Relaxed structures from a DFT study of Sn on Ge's site at the 90° Shockley partial in Ge (Fd-3m)

They can include metastable forms and reference structures, such as a clean host or a free molecule. Learned potentials proposed many of the starting structures, and made any amorphous part.

The defect in the dipole's cell (Ge575Sn, charge -2), relaxed in r2SCAN:
576
Lattice="19.6782 -19.7375 0.0104 21.9969 19.7375 -0.0297 0 0 16.0607" pbc="T T T"
Ge 20.513 -16.857 0.019
Ge 22.793 -16.02 0.015
Ge 15.741 -13.567 0.023
Ge 22.699 -13.562 0.014
Ge 18.057 -12.737 0.022
Ge 24.977 -12.695 0.01
Ge 11.011 -10.296 0.018
Ge 18.024 -10.271 0.017
Ge 24.949 -10.254 0.008
Ge 20.345 -9.452 0.015
Ge 20.374 -6.99 0.014
Ge 27.268 -6.997 0
Ge 15.729 -6.158 0.007
Ge 22.698 -6.166 0.011
Ge 29.575 -6.196 0.022
Ge 8.614 -6.14 0.006
Ge 29.609 -3.752 0.034
Ge 36.327 -3.804 -0.013
Ge 15.831 -3.689 0.005
Ge 22.804 -3.705 0.01
Ge 3.828 -2.877 0.014
Ge 18.203 -2.881 0.007
Ge 25.135 -2.88 0.002
Ge 18.522 -0.429 0.009
Ge 1.131 0.414 0.032
Ge 20.853 0.416 -0.009
Ge 35.556 2.818 0.026
Ge 21.144 2.868 0.001
Ge 14.36 3.016 0.011
Ge 23.484 3.701 0.006
Ge 37.849 3.705 0.012
Ge 16.662 3.761 -0.001
Ge 30.657 6.085 0.015
Ge 16.725 6.197 0.001
Ge 23.613 6.162 -0.006
Ge 33.003 6.935 -0.001
Ge 19.03 7.003 -0.006
Ge 25.956 6.972 -0.003
Ge 25.986 9.444 -0.008
Ge 12.162 9.454 -0.014
Ge 19.051 9.451 -0.003
Ge 14.461 10.251 0.021
Ge 21.353 10.279 -0.012
Ge 28.313 10.278 0.014
Ge 21.317 12.736 -0.014
Ge 28.288 12.751 -0.008
Ge 16.723 13.501 -0.015
Ge 23.621 13.563 -0.017
Ge 23.523 16.024 -0.017
Ge 18.897 16.832 -0.013
Ge 3.496 -0.414 0.078
Ge 7.951 0.451 0.065
Ge 30.635 3.579 0.076
Ge 14.435 12.682 0.058
Ge 31.921 -2.998 0.167
Ge 13.927 0.638 0.27
Ge 32.485 -0.664 0.711
Ge 11.606 0.647 1.297
Ge 34.799 -0.639 1.737
Ge 11.044 2.998 1.835
Ge 12.196 -6.082 1.947
Ge 12.235 -3.579 1.868
Ge 24.338 0.405 1.94
Ge 8.72 7.066 1.936
Ge 17.064 -16.858 2.034
Ge 19.353 -16.016 2.031
Ge 19.239 -13.559 2.026
Ge 26.128 -13.528 2.001
Ge 14.51 -12.793 2.03
Ge 21.541 -12.734 2.021
Ge 14.506 -10.298 2.015
Ge 21.505 -10.277 2.018
Ge 28.379 -10.251 1.984
Ge 16.842 -9.462 2.027
Ge 30.693 -9.498 2.003
Ge 9.84 -9.437 2.027
Ge 23.807 -9.442 2.018
Ge 30.685 -7.08 2.012
Ge 16.876 -6.983 2.026
Ge 23.832 -6.992 2.017
Ge 9.845 -6.929 2.009
Ge 19.22 -6.17 2.024
Ge 26.141 -6.174 2.009
Ge 5.031 -3.684 2.028
Ge 19.327 -3.704 2.024
Ge 26.233 -3.721 2.011
Ge 35.224 -3.029 2.015
Ge 21.675 -2.876 2.015
Ge 28.544 -2.917 2.05
Ge 7.353 -2.827 2.038
Ge 14.675 -2.816 1.993
Ge 28.805 -0.458 1.967
Ge 21.968 -0.422 1.99
Ge 17.493 0.423 2.039
Ge 39.374 0.415 1.995
Ge 4.272 2.885 2.014
Ge 17.719 2.879 2.012
Ge 24.659 2.857 1.989
Ge 34.182 3.53 2.013
Ge 27.056 3.642 1.988
Ge 20.038 3.704 2.011
Ge 6.516 3.768 1.979
Ge 13.273 3.895 1.992
Ge 27.134 6.123 1.993
Ge 34.169 6.052 2
Ge 20.151 6.16 2.002
Ge 13.302 6.3 2.007
Ge 29.494 6.922 2.039
Ge 15.612 7.031 2.01
Ge 22.47 6.994 2.002
Ge 29.51 9.427 2.009
Ge 15.615 9.457 2.023
Ge 22.502 9.456 1.999
Ge 17.907 10.277 2.005
Ge 24.823 10.279 1.998
Ge 17.869 12.719 2.005
Ge 24.797 12.746 1.994
Ge 20.155 13.553 1.997
Ge 27.114 13.587 2
Ge 20.054 16.003 1.993
Ge 22.332 16.845 1.99
Ge 22.022 19.307 2.004
Ge 32.974 -6.292 2.107
Ge 15.182 -0.388 2.08
Ge 4.673 0.435 2.083
Ge 31.72 2.755 2.137
Ge 32.96 -3.871 2.17
Ge 7.087 -0.355 2.19
Ge 31.095 0.35 2.43
Ge 11.749 -0.361 3.599
Ge 35.765 0.348 3.838
Ge 11.129 -2.765 3.907
Ge 38.178 -0.442 3.942
Ge 27.661 0.377 3.945
Ge 9.891 3.853 3.858
Ge 9.876 6.275 3.92
Ge 20.526 -16.851 4.035
Ge 22.802 -16.011 4.033
Ge 15.733 -13.587 4.029
Ge 22.695 -13.561 4.028
Ge 18.052 -12.752 4.032
Ge 24.981 -12.729 4.02
Ge 11.009 -10.306 4.028
Ge 18.023 -10.285 4.028
Ge 24.941 -10.286 4.02
Ge 20.344 -9.463 4.027
Ge 27.233 -9.468 4.001
Ge 13.336 -9.432 4.016
Ge 20.375 -7.001 4.024
Ge 27.234 -7.042 4.014
Ge 13.352 -6.927 3.985
Ge 29.545 -6.311 4.017
Ge 22.694 -6.169 4.023
Ge 8.68 -6.058 4.026
Ge 15.712 -6.132 4.031
Ge 29.571 -3.906 4.031
Ge 36.337 -3.779 4.048
Ge 15.789 -3.651 4.035
Ge 22.799 -3.713 4.018
Ge 8.671 -3.537 4.015
Ge 3.798 -2.882 4.026
Ge 18.183 -2.866 4.035
Ge 25.12 -2.889 4.014
Ge 3.479 -0.42 4.032
Ge 25.349 -0.432 3.986
Ge 1.153 0.424 4.012
Ge 20.873 0.412 4.034
Ge 28.168 2.807 4.032
Ge 35.501 2.821 3.988
Ge 14.297 2.907 3.975
Ge 21.167 2.866 4.009
Ge 7.627 3.014 4.013
Ge 16.606 3.712 4.014
Ge 23.516 3.694 4.001
Ge 37.821 3.682 3.999
Ge 16.704 6.164 4.015
Ge 23.626 6.161 4.001
Ge 33.002 6.923 4.018
Ge 19.013 6.984 4.008
Ge 25.971 6.975 3.999
Ge 12.163 7.069 4.012
Ge 19.04 9.434 4.007
Ge 12.155 9.486 4.022
Ge 26.005 9.455 3.998
Ge 14.47 10.236 4.04
Ge 21.342 10.27 4.007
Ge 28.341 10.293 4.01
Ge 21.308 12.727 4.004
Ge 28.338 12.789 3.996
Ge 16.721 13.516 4.025
Ge 23.61 13.553 4
Ge 23.504 16.01 3.996
Ge 18.902 16.844 4
Ge 18.502 -0.414 4.085
Ge 14.038 0.448 4.057
Ge 30.649 6.076 4.079
Ge 14.453 12.655 4.077
Ge 31.802 -3.012 4.189
Ge 30.61 3.572 4.159
Ge 8.054 0.625 4.295
Ge 31.238 -0.661 4.73
Ge 10.365 0.637 5.333
Ge 28.916 -0.649 5.755
Ge 39.354 0.407 5.947
Ge 10.926 2.978 5.865
Ge 17.035 -16.866 6.037
Ge 19.334 -16.029 6.04
Ge 19.229 -13.569 6.043
Ge 26.126 -13.513 6.041
Ge 14.557 -12.746 6.038
Ge 21.532 -12.744 6.039
Ge 14.529 -10.268 6.02
Ge 21.495 -10.287 6.037
Ge 28.386 -10.262 6.003
Ge 23.797 -9.46 6.028
Ge 30.686 -9.465 6.038
Ge 9.839 -9.444 6.037
Ge 16.861 -9.449 6.034
Ge 16.889 -6.98 6.027
Ge 23.816 -7.012 6.031
Ge 30.68 -7.046 6.048
Ge 9.845 -6.938 6.029
Ge 19.231 -6.17 6.032
Ge 26.121 -6.208 6.023
Ge 12.192 -6.09 6.009
Ge 26.181 -3.772 6.026
Ge 5.016 -3.707 6.018
Ge 19.342 -3.709 6.028
Ge 12.22 -3.589 5.977
Ge 28.484 -3.027 6.013
Ge 21.688 -2.878 6.029
Ge 35.172 -2.927 6.032
Ge 7.318 -2.824 6.012
Ge 34.895 -0.46 5.959
Ge 21.986 -0.426 6.034
Ge 24.318 0.419 6.016
Ge 4.277 2.897 6.03
Ge 17.704 2.87 6.021
Ge 24.637 2.871 6.018
Ge 13.235 3.74 5.993
Ge 20.034 3.695 6.011
Ge 27.011 3.68 6.02
Ge 34.324 3.658 6.032
Ge 6.525 3.791 6.042
Ge 34.234 6.136 6.02
Ge 13.271 6.185 6.003
Ge 20.147 6.157 6.013
Ge 27.117 6.15 6.019
Ge 8.735 7.045 5.956
Ge 15.578 6.986 6.025
Ge 22.471 6.982 6.01
Ge 15.598 9.425 6.044
Ge 22.502 9.445 6.01
Ge 29.5 9.45 6.024
Ge 17.898 10.244 6.017
Ge 24.824 10.264 6.007
Ge 17.872 12.685 6.016
Ge 24.793 12.732 6.003
Ge 20.15 13.554 6.011
Ge 27.108 13.567 6
Ge 20.058 16.011 6.01
Ge 22.339 16.85 6.006
Ge 22.041 19.317 5.982
Ge 32.981 -6.279 6.089
Ge 32.958 -3.86 6.143
Ge 14.631 -2.818 6.068
Ge 6.807 -0.386 6.123
Ge 4.504 0.431 6.066
Ge 17.32 0.426 6.093
Ge 31.998 2.793 6.127
Ge 29.471 6.96 6.054
Ge 14.895 -0.35 6.195
Ge 32.617 0.379 6.444
Ge 10.227 -0.391 7.609
Ge 10.851 -2.801 7.911
Ge 27.944 0.338 7.858
Ge 36.043 0.377 7.93
Ge 9.893 3.84 7.906
Ge 22.792 -16.02 8.047
Ge 22.698 -13.562 8.045
Ge 24.976 -12.696 8.041
Ge 11.011 -10.297 8.047
Ge 18.024 -10.271 8.047
Ge 24.949 -10.254 8.038
Ge 13.346 -9.454 8.03
Ge 20.345 -9.452 8.045
Ge 27.25 -9.437 8.012
Ge 13.376 -6.966 8.002
Ge 20.375 -6.99 8.044
Ge 27.268 -6.998 8.03
Ge 15.729 -6.159 8.037
Ge 22.698 -6.166 8.041
Ge 8.614 -6.141 8.034
Ge 36.324 -3.8 8.014
Ge 8.527 -3.665 8.021
Ge 15.831 -3.689 8.035
Ge 22.804 -3.705 8.041
Ge 3.828 -2.877 8.044
Ge 18.203 -2.881 8.036
Ge 25.135 -2.881 8.032
Ge 18.521 -0.429 8.037
Ge 25.518 -0.437 7.961
Ge 38.345 -0.439 7.99
Ge 20.853 0.416 8.018
Ge 28.213 2.806 7.988
Ge 35.553 2.818 8.03
Ge 7.676 2.916 8.023
Ge 21.145 2.868 8.022
Ge 14.36 3.016 8.042
Ge 30.63 3.578 8.049
Ge 23.487 3.7 8.018
Ge 37.847 3.705 8.029
Ge 16.662 3.761 8.029
Ge 30.656 6.083 8.047
Ge 16.725 6.197 8.032
Ge 23.613 6.161 8.023
Ge 9.868 6.261 7.963
Ge 33.003 6.934 8.025
Ge 12.168 7.034 8.006
Ge 19.03 7.003 8.024
Ge 25.956 6.972 8.028
Ge 25.986 9.443 8.021
Ge 12.162 9.454 8.016
Ge 19.051 9.45 8.027
Ge 21.353 10.279 8.018
Ge 28.314 10.274 8.028
Ge 21.317 12.736 8.017
Ge 28.289 12.748 8.014
Ge 16.722 13.503 8.014
Ge 23.621 13.563 8.013
Ge 23.523 16.024 8.013
Ge 18.895 16.832 8.016
Ge 20.512 -16.857 8.05
Ge 15.74 -13.567 8.052
Ge 18.057 -12.737 8.052
Ge 29.575 -6.198 8.051
Ge 29.61 -3.754 8.061
Ge 3.496 -0.414 8.109
Ge 1.13 0.414 8.063
Ge 7.951 0.45 8.096
Ge 14.461 10.251 8.053
Ge 14.435 12.682 8.089
Ge 31.924 -3.006 8.183
Ge 13.927 0.638 8.299
Ge 32.485 -0.671 8.709
Ge 11.606 0.647 9.327
Ge 34.793 -0.636 9.758
Ge 12.235 -3.578 9.899
Ge 11.045 2.999 9.866
Ge 26.128 -13.528 10.032
Ge 14.507 -10.296 10.045
Ge 21.504 -10.278 10.048
Ge 28.379 -10.251 10.015
Ge 30.693 -9.497 10.033
Ge 23.806 -9.444 10.048
Ge 30.684 -7.079 10.042
Ge 23.832 -6.993 10.047
Ge 9.845 -6.926 10.038
Ge 26.141 -6.175 10.039
Ge 12.197 -6.08 9.976
Ge 26.233 -3.724 10.041
Ge 35.221 -3.024 10.043
Ge 21.673 -2.877 10.045
Ge 14.676 -2.815 10.023
Ge 28.805 -0.461 9.995
Ge 21.963 -0.422 10.019
Ge 24.332 0.403 9.967
Ge 39.37 0.415 10.024
Ge 31.787 2.713 10.048
Ge 4.271 2.885 10.046
Ge 17.722 2.879 10.041
Ge 24.637 2.858 10.009
Ge 34.208 3.528 10.021
Ge 27.021 3.642 10.004
Ge 20.041 3.703 10.037
Ge 6.515 3.768 10.01
Ge 13.274 3.895 10.023
Ge 27.132 6.126 10.026
Ge 34.167 6.054 10.027
Ge 20.151 6.16 10.031
Ge 13.302 6.3 10.038
Ge 15.612 7.032 10.041
Ge 22.47 6.993 10.031
Ge 8.72 7.066 9.967
Ge 29.504 9.446 10.029
Ge 22.503 9.455 10.029
Ge 17.907 10.277 10.035
Ge 24.824 10.279 10.027
Ge 17.868 12.72 10.035
Ge 24.797 12.746 10.023
Ge 20.154 13.553 10.027
Ge 27.116 13.583 10.026
Ge 20.053 16.004 10.022
Ge 22.33 16.845 10.02
Ge 22.019 19.307 10.033
Ge 17.054 -16.859 10.059
Ge 19.347 -16.018 10.06
Ge 19.237 -13.56 10.056
Ge 14.509 -12.793 10.059
Ge 21.539 -12.735 10.051
Ge 16.843 -9.462 10.057
Ge 9.842 -9.432 10.056
Ge 16.876 -6.982 10.056
Ge 32.972 -6.287 10.137
Ge 19.22 -6.17 10.054
Ge 5.031 -3.687 10.056
Ge 19.326 -3.704 10.054
Ge 28.545 -2.92 10.078
Ge 7.352 -2.828 10.068
Ge 15.183 -0.387 10.11
Ge 4.673 0.435 10.114
Ge 17.494 0.423 10.068
Ge 29.487 6.951 10.056
Ge 15.615 9.458 10.055
Ge 32.957 -3.865 10.198
Ge 7.086 -0.356 10.22
Ge 31.107 0.334 10.435
Ge 11.75 -0.36 11.63
Ge 11.128 -2.764 11.937
Ge 35.759 0.345 11.867
Ge 9.892 3.853 11.889
Ge 27.233 -9.468 12.031
Ge 13.345 -9.418 12.046
Ge 27.235 -7.041 12.044
Ge 13.357 -6.918 12.016
Ge 29.545 -6.309 12.047
Ge 22.792 -3.719 12.048
Ge 8.671 -3.537 12.045
Ge 25.111 -2.901 12.043
Ge 25.326 -0.451 12.014
Ge 38.174 -0.443 11.972
Ge 27.632 0.34 11.971
Ge 1.151 0.424 12.042
Ge 35.497 2.817 12.02
Ge 14.3 2.907 12.005
Ge 21.164 2.867 12.04
Ge 7.627 3.014 12.043
Ge 16.61 3.712 12.044
Ge 23.51 3.695 12.032
Ge 37.817 3.68 12.029
Ge 16.705 6.164 12.045
Ge 23.624 6.162 12.032
Ge 9.876 6.275 11.95
Ge 19.014 6.983 12.038
Ge 25.968 6.978 12.03
Ge 33.017 6.953 12.046
Ge 12.163 7.069 12.043
Ge 19.041 9.434 12.037
Ge 26.004 9.458 12.028
Ge 21.343 10.27 12.037
Ge 28.34 10.298 12.041
Ge 21.309 12.727 12.034
Ge 28.338 12.792 12.027
Ge 23.611 13.553 12.03
Ge 23.504 16.011 12.026
Ge 18.901 16.844 12.03
Ge 20.52 -16.852 12.065
Ge 22.797 -16.011 12.064
Ge 15.73 -13.588 12.06
Ge 22.694 -13.561 12.058
Ge 18.049 -12.754 12.062
Ge 24.981 -12.729 12.051
Ge 11.021 -10.285 12.059
Ge 18.022 -10.287 12.058
Ge 24.941 -10.286 12.05
Ge 20.343 -9.465 12.057
Ge 20.373 -7.004 12.055
Ge 22.691 -6.174 12.054
Ge 8.68 -6.057 12.057
Ge 15.716 -6.127 12.061
Ge 29.573 -3.904 12.062
Ge 36.336 -3.779 12.076
Ge 15.79 -3.647 12.065
Ge 3.799 -2.885 12.055
Ge 18.184 -2.865 12.065
Ge 3.478 -0.422 12.062
Ge 18.502 -0.414 12.115
Ge 14.04 0.448 12.087
Ge 20.872 0.412 12.065
Ge 28.043 2.764 12.06
Ge 30.649 6.197 12.108
Ge 12.155 9.487 12.052
Ge 14.469 10.24 12.071
Ge 14.451 12.661 12.109
Ge 16.721 13.517 12.054
Ge 31.801 -3.003 12.22
Sn 30.604 3.556 12.205
Ge 8.055 0.625 12.325
Ge 31.24 -0.647 12.759
Ge 10.366 0.637 13.363
Ge 28.915 -0.645 13.785
Ge 10.927 2.978 13.894
Ge 28.387 -10.261 14.033
Ge 12.193 -6.087 14.04
Ge 5.016 -3.708 14.05
Ge 12.22 -3.587 14.008
Ge 28.487 -3.025 14.044
Ge 7.318 -2.824 14.043
Ge 34.907 -0.469 13.996
Ge 24.313 0.417 14.048
Ge 39.352 0.407 13.978
Ge 13.237 3.74 14.023
Ge 20.036 3.695 14.045
Ge 13.272 6.185 14.033
Ge 20.147 6.157 14.045
Ge 27.116 6.152 14.046
Ge 8.735 7.045 13.986
Ge 22.471 6.982 14.042
Ge 22.503 9.445 14.04
Ge 17.899 10.244 14.047
Ge 24.824 10.265 14.039
Ge 17.872 12.685 14.045
Ge 24.793 12.733 14.033
Ge 20.15 13.554 14.041
Ge 27.108 13.565 14.034
Ge 20.058 16.011 14.04
Ge 22.338 16.85 14.036
Ge 22.04 19.317 14.013
Ge 17.028 -16.866 14.072
Ge 19.329 -16.03 14.072
Ge 19.227 -13.57 14.073
Ge 26.126 -13.512 14.071
Ge 14.556 -12.745 14.069
Ge 21.531 -12.744 14.069
Ge 14.529 -10.266 14.051
Ge 21.494 -10.287 14.067
Ge 23.797 -9.46 14.058
Ge 30.686 -9.464 14.069
Ge 9.84 -9.439 14.07
Ge 16.861 -9.449 14.065
Ge 16.889 -6.979 14.058
Ge 23.816 -7.012 14.061
Ge 30.68 -7.043 14.08
Ge 9.845 -6.934 14.061
Ge 32.979 -6.269 14.122
Ge 19.23 -6.17 14.062
Ge 26.122 -6.207 14.053
Ge 26.182 -3.77 14.056
Ge 19.34 -3.709 14.059
Ge 21.685 -2.879 14.06
Ge 35.177 -2.932 14.066
Ge 14.631 -2.816 14.099
Ge 21.982 -0.427 14.067
Ge 4.504 0.43 14.095
Ge 17.322 0.426 14.124
Ge 4.276 2.897 14.059
Ge 17.706 2.87 14.053
Ge 24.614 2.871 14.061
Ge 26.977 3.68 14.065
Ge 34.352 3.66 14.085
Ge 6.525 3.791 14.071
Ge 34.232 6.14 14.054
Ge 15.579 6.986 14.055
Ge 29.462 6.994 14.1
Ge 15.598 9.425 14.073
Ge 29.493 9.473 14.068
Ge 32.955 -3.847 14.18
Ge 6.807 -0.387 14.153
Ge 14.896 -0.349 14.226
Ge 32.068 2.75 14.28
Ge 32.632 0.345 14.501
Ge 10.227 -0.39 15.639
Ge 10.85 -2.8 15.942
Ge 27.944 0.34 15.889
Ge 9.893 3.84 15.936
Ge 27.25 -9.436 16.042
Ge 13.376 -6.966 16.033
Ge 25.518 -0.436 15.992
Ge 38.349 -0.439 16.024
Ge 36.046 0.376 15.969
Ge 28.216 2.808 16.014
Ge 9.869 6.261 15.993
Ge 12.168 7.034 16.036
Ge 13.346 -9.454 16.061
Ge 8.528 -3.664 16.052
Ge 7.676 2.917 16.053
